Relaxed structures: P-42m AgIn5Se8(001) on I-42d CdSnP2(100)

2 cells of AgIn5Se8(001) on 1 of CdSnP2(100), with [100] along [010]; the film is strained by +1.8% and −0.5% in the plane and −0.6% along its normal. The learned potential PET-MAD placed the film on the substrate, for up to three pairs of terminations. DFT then relaxed up to 6 Å on each side of the interface, with the rest of the substrate held and the rest of the film rigid, and the same atoms of each slab alone.

The interface (4 Ag, 16 Cd, 20 In, 32 P, 32 Se and 16 Sn atoms), relaxed in r2SCAN+rVV10:
120
Lattice="5.9115 0 0 0 11.5636 0 0 0 60.48" pbc="T T F"
P 3.879 8.161 7.192
P 2.323 9.686 7.27
Sn 3.438 0.091 8.652
Sn 0.063 8.886 8.66
Cd 3.311 6.327 8.871
Cd 5.4 2.183 9.065
P 1.642 1.321 10.059
P 4.406 4.334 10.088
P 1.308 7.211 10.117
P 4.55 10.14 10.326
Sn 2.901 2.884 11.587
Sn 5.895 5.75 11.624
Cd 2.915 8.645 11.599
Cd 0.101 0.061 11.696
P 4.387 1.445 13.098
P 1.478 4.336 13.052
P 4.48 7.227 13.098
P 1.478 10.118 13.145
Sn 2.956 0 14.576
Cd 0 2.891 14.576
Cd 2.956 5.782 14.576
Sn 0 8.673 14.576
P 4.434 10.118 16.007
P 1.524 1.445 16.054
P 4.434 4.336 16.1
P 1.431 7.227 16.054
Cd 0 0 17.532
Sn 2.956 2.891 17.532
Sn 0 5.782 17.532
Cd 2.956 8.673 17.532
P 4.387 1.445 19.01
P 1.478 4.336 18.963
P 4.48 7.227 19.01
P 1.478 10.118 19.056
Sn 2.956 0 20.488
Cd 0 2.891 20.488
Cd 2.956 5.782 20.488
Sn 0 8.673 20.488
P 4.434 10.118 21.919
P 1.524 1.445 21.965
P 4.434 4.336 22.012
P 1.431 7.227 21.965
Cd 0 0 23.443
Sn 2.956 2.891 23.443
Sn 0 5.782 23.443
Cd 2.956 8.673 23.443
P 4.387 1.445 24.921
P 1.478 4.336 24.875
P 4.48 7.227 24.921
P 1.478 10.118 24.968
Cd 2.766 5.949 26.318
Cd 0.054 2.847 26.409
Sn 3.012 11.474 26.388
Sn 0.035 8.682 26.454
P 4.366 4.482 27.555
P 1.615 1.336 27.843
P 1.363 7.218 28.021
P 4.403 10.035 27.985
Sn 2.95 3.085 29.042
Cd 5.596 0.362 29.189
Sn 5.424 5.978 29.308
Cd 3.37 8.038 29.44
P 0.745 3.948 30.421
P 5.027 2.376 30.591
Ag 2.842 3.439 31.972
Se 1.67 7.51 32.305
Se 4.551 10.326 32.278
Se 1.434 1.36 32.651
Se 4.723 5.016 32.745
In 0.179 8.975 33.793
In 3.223 0.122 33.995
In 0.14 3.172 33.978
In 3.003 6.297 34.115
Se 4.429 1.832 35.627
Se 1.765 4.52 35.648
Se 1.708 10.198 35.626
Se 4.547 7.792 35.668
In 0.148 0.293 36.945
In 0.148 6.074 36.945
Se 1.765 1.887 38.234
Se 4.442 4.482 38.236
Se 1.765 7.669 38.234
Se 4.442 10.264 38.236
In 3.104 0.295 39.902
In 0.148 3.183 39.912
In 3.104 6.077 39.902
In 0.148 8.965 39.912
Se 4.721 1.591 41.412
Se 1.487 4.779 41.41
Se 4.721 7.372 41.412
Se 1.487 10.56 41.41
Ag 3.103 3.185 42.767
Ag 3.103 8.967 42.767
Se 1.485 1.589 44.119
Se 4.722 4.78 44.119
Se 1.485 7.371 44.119
Se 4.722 10.561 44.119
In 3.104 0.294 45.63
In 0.148 3.185 45.618
In 3.104 6.076 45.63
In 0.148 8.966 45.618
Se 4.455 1.877 47.297
Se 1.753 4.492 47.295
Se 4.455 7.659 47.297
Se 1.753 10.274 47.295
In 0.148 0.293 48.605
In 0.148 6.074 48.605
Se 1.721 1.903 49.899
Se 4.482 4.469 49.897
Se 1.78 7.641 49.924
Se 4.426 10.296 49.929
In 3.127 0.415 51.583
In 0.146 3.186 51.647
In 3.086 5.964 51.581
In 0.152 8.97 51.558
Se 4.573 1.761 53.14
Se 1.626 4.624 53.132
Se 4.841 7.244 53.078
Se 1.369 10.698 53.077
Ag 3.103 8.97 53.269

The strained slab of P-42m AgIn5Se8(001) alone (4 Ag, 20 In and 32 Se atoms), relaxed in r2SCAN+rVV10:
56
Lattice="5.9115 0 0 0 11.5636 0 0 0 34.56" pbc="T T F"
Ag 3.102 3.185 6.779
Se 1.636 7.536 6.915
Se 4.577 10.394 6.913
Se 1.37 1.456 6.975
Se 4.842 4.908 6.979
In 0.149 8.966 8.404
In 3.129 0.178 8.472
In 0.149 3.182 8.498
In 3.086 6.194 8.473
Se 4.431 1.855 10.127
Se 1.783 4.514 10.126
Se 4.491 7.681 10.156
Se 1.723 10.251 10.153
In 0.15 0.293 11.457
In 0.15 6.074 11.457
Se 1.767 1.887 12.746
Se 4.445 4.482 12.748
Se 1.767 7.669 12.746
Se 4.445 10.264 12.748
In 3.106 0.295 14.414
In 0.15 3.183 14.424
In 3.106 6.077 14.414
In 0.15 8.965 14.424
Se 4.723 1.591 15.924
Se 1.489 4.778 15.922
Se 4.723 7.372 15.924
Se 1.489 10.56 15.922
Ag 3.105 3.185 17.28
Ag 3.105 8.967 17.28
Se 1.487 1.589 18.631
Se 4.725 4.779 18.631
Se 1.487 7.371 18.631
Se 4.725 10.561 18.631
In 3.106 0.294 20.142
In 0.15 3.184 20.13
In 3.106 6.076 20.142
In 0.15 8.966 20.13
Se 4.458 1.877 21.809
Se 1.755 4.492 21.807
Se 4.458 7.658 21.809
Se 1.755 10.274 21.807
In 0.15 0.293 23.117
In 0.15 6.074 23.117
Se 1.723 1.903 24.411
Se 4.484 4.469 24.409
Se 1.782 7.641 24.436
Se 4.429 10.296 24.441
In 3.129 0.414 26.095
In 3.088 5.964 26.093
In 0.154 8.97 26.07
In 0.148 3.186 26.159
Se 1.628 4.624 27.644
Se 4.843 7.243 27.591
Se 1.371 10.698 27.589
Se 4.575 1.761 27.652
Ag 3.106 8.97 27.781
